Relaxed structures: PNCl2

Superlattices of PNCl2 and PNBr2 were built with (001) interfaces. Each has n planes of Cl and then n of Br, and n was varied. Indices refer to the conventional cell of the ordered crystal (Cmc21). Each stands free: its atoms and lattice relaxed, so the two kinds of layer share one in-plane lattice. The two pure crystals are given unstrained, in the same structure.

PNCl2 (Cmc21), unstable to distortion according to a learned potential, relaxed in HSE06+D3 (VASP):
{"group": "Cmc2_1", "cell": {"a": 11.679, "b": 6.74, "c": 4.918}, "sites": [["Cl", "8b", 0.1333, 0.2896, 0.0829], ["N", "4a", 0, 0.0728, 0.6893], ["P", "4a", 0, 0.1137, 0.0021]]}

PNCl2 (Cmc21), unstable to distortion according to a learned potential, relaxed in rev-vdW-DF2 (VASP):
{"group": "Cmc2_1", "cell": {"a": 11.335, "b": 6.535, "c": 4.895}, "sites": [["Cl", "8b", 0.1391, 0.2987, 0.0898], ["N", "4a", 0, 0.0831, 0.6787], ["P", "4a", 0, 0.1173, 0.9989]]}

PNCl2 (Cmc21), unstable to distortion according to a learned potential, relaxed in r2SCAN+D3(BJ) (VASP):
{"group": "Cmc2_1", "cell": {"a": 11.311, "b": 6.527, "c": 4.883}, "sites": [["Cl", "8b", 0.1381, 0.2968, 0.088], ["N", "4a", 0, 0.0803, 0.6819], ["P", "4a", 0, 0.1166, 0.9993]]}

PNBrCl (Cm), 1 + 1 superlattice, unstable to distortion according to a learned potential, relaxed in rev-vdW-DF2 (VASP):
{"group": "Cm", "cell": {"a": 6.84, "b": 12.043, "c": 4.883, "beta": 90.34}, "sites": [["Br", "4b", 0.2036, 0.3555, 0.0929], ["Cl", "4b", 0.289, 0.1311, 0.5912], ["N", "2a", 0.0839, 0, 0.1766], ["N", "2a", 0.4237, 0.5, 0.6752], ["P", "2a", 0.1162, 0, 0.4984], ["P", "2a", 0.391, 0.5, 0.9963]]}

PNBrCl (Cm), 1 + 1 superlattice, unstable to distortion according to a learned potential, relaxed in r2SCAN+D3(BJ) (VASP):
{"group": "Cm", "cell": {"a": 6.835, "b": 12.022, "c": 4.873, "beta": 90.33}, "sites": [["Br", "4b", 0.2055, 0.3569, 0.0907], ["Cl", "4b", 0.287, 0.1301, 0.5891], ["N", "2a", 0.0809, 0, 0.1802], ["N", "2a", 0.4266, 0.5, 0.6788], ["P", "2a", 0.1154, 0, 0.499], ["P", "2a", 0.392, 0.5, 0.9969]]}

PNBrCl (Cm), 2 + 2 superlattice, unstable to distortion according to a learned potential, relaxed in HSE06+D3 (VASP):
{"group": "Cm", "cell": {"a": 7.069, "b": 12.408, "c": 9.832, "beta": 90.14}, "sites": [["Br", "4b", 0.2116, 0.3622, 0.037], ["Br", "4b", 0.2832, 0.1377, 0.301], ["Cl", "4b", 0.2211, 0.3745, 0.5458], ["Cl", "4b", 0.2841, 0.1256, 0.784], ["N", "2a", 0.0691, 0, 0.0969], ["N", "2a", 0.0692, 0, 0.5917], ["N", "2a", 0.4211, 0.5, 0.3447], ["N", "2a", 0.4408, 0.5, 0.8435], ["P", "2a", 0.1027, 0, 0.2543], ["P", "2a", 0.115, 0, 0.7472], ["P", "2a", 0.3873, 0.5, 0.5021], ["P", "2a", 0.3951, 0.5, 0.9987]]}

PNBrCl (Cm), 2 + 2 superlattice, unstable to distortion according to a learned potential, relaxed in rev-vdW-DF2 (VASP):
{"group": "Cm", "cell": {"a": 6.845, "b": 12.064, "c": 9.777, "beta": 90.09}, "sites": [["Br", "4b", 0.2023, 0.3559, 0.0402], ["Br", "4b", 0.2911, 0.144, 0.3059], ["Cl", "4b", 0.2124, 0.3691, 0.5503], ["Cl", "4b", 0.2942, 0.1311, 0.7863], ["N", "2a", 0.0793, 0, 0.5854], ["N", "2a", 0.0795, 0, 0.0916], ["N", "2a", 0.4097, 0.5, 0.3394], ["N", "2a", 0.4315, 0.5, 0.8374], ["P", "2a", 0.1055, 0, 0.253], ["P", "2a", 0.1195, 0, 0.7448], ["P", "2a", 0.3833, 0.5, 0.5007], ["P", "2a", 0.3917, 0.5, 0.9968]]}

PNBrCl (Cm), 2 + 2 superlattice, unstable to distortion according to a learned potential, relaxed in r2SCAN+D3(BJ) (VASP):
{"group": "Cm", "cell": {"a": 6.838, "b": 12.055, "c": 9.756, "beta": 90.1}, "sites": [["Br", "4b", 0.211, 0.3575, 0.6951], ["Br", "4b", 0.2956, 0.1426, 0.9611], ["Cl", "4b", 0.2076, 0.3701, 0.2147], ["Cl", "4b", 0.2859, 0.1298, 0.4506], ["N", "2a", 0.0652, 0, 0.1607], ["N", "2a", 0.0877, 0, 0.6589], ["N", "2a", 0.4235, 0.5, 0.4127], ["N", "2a", 0.4236, 0.5, 0.9066], ["P", "2a", 0.1072, 0, 0.0031], ["P", "2a", 0.1161, 0, 0.4989], ["P", "2a", 0.381, 0.5, 0.2549], ["P", "2a", 0.3956, 0.5, 0.7467]]}

PNBr2 (Cmc21), unstable to distortion according to a learned potential, relaxed in rev-vdW-DF2 (VASP):
{"group": "Cmc2_1", "cell": {"a": 12.658, "b": 7.134, "c": 4.873}, "sites": [["Br", "8b", 0.1377, 0.2874, 0.0943], ["N", "4a", 0, 0.0774, 0.673], ["P", "4a", 0, 0.1084, 0.9956]]}

PNBr2 (Cmc21), unstable to distortion according to a learned potential, relaxed in r2SCAN+D3(BJ) (VASP):
{"group": "Cmc2_1", "cell": {"a": 12.648, "b": 7.137, "c": 4.865}, "sites": [["Br", "8b", 0.1362, 0.2852, 0.0919], ["N", "4a", 0, 0.0743, 0.6771], ["P", "4a", 0, 0.1074, 0.9964]]}
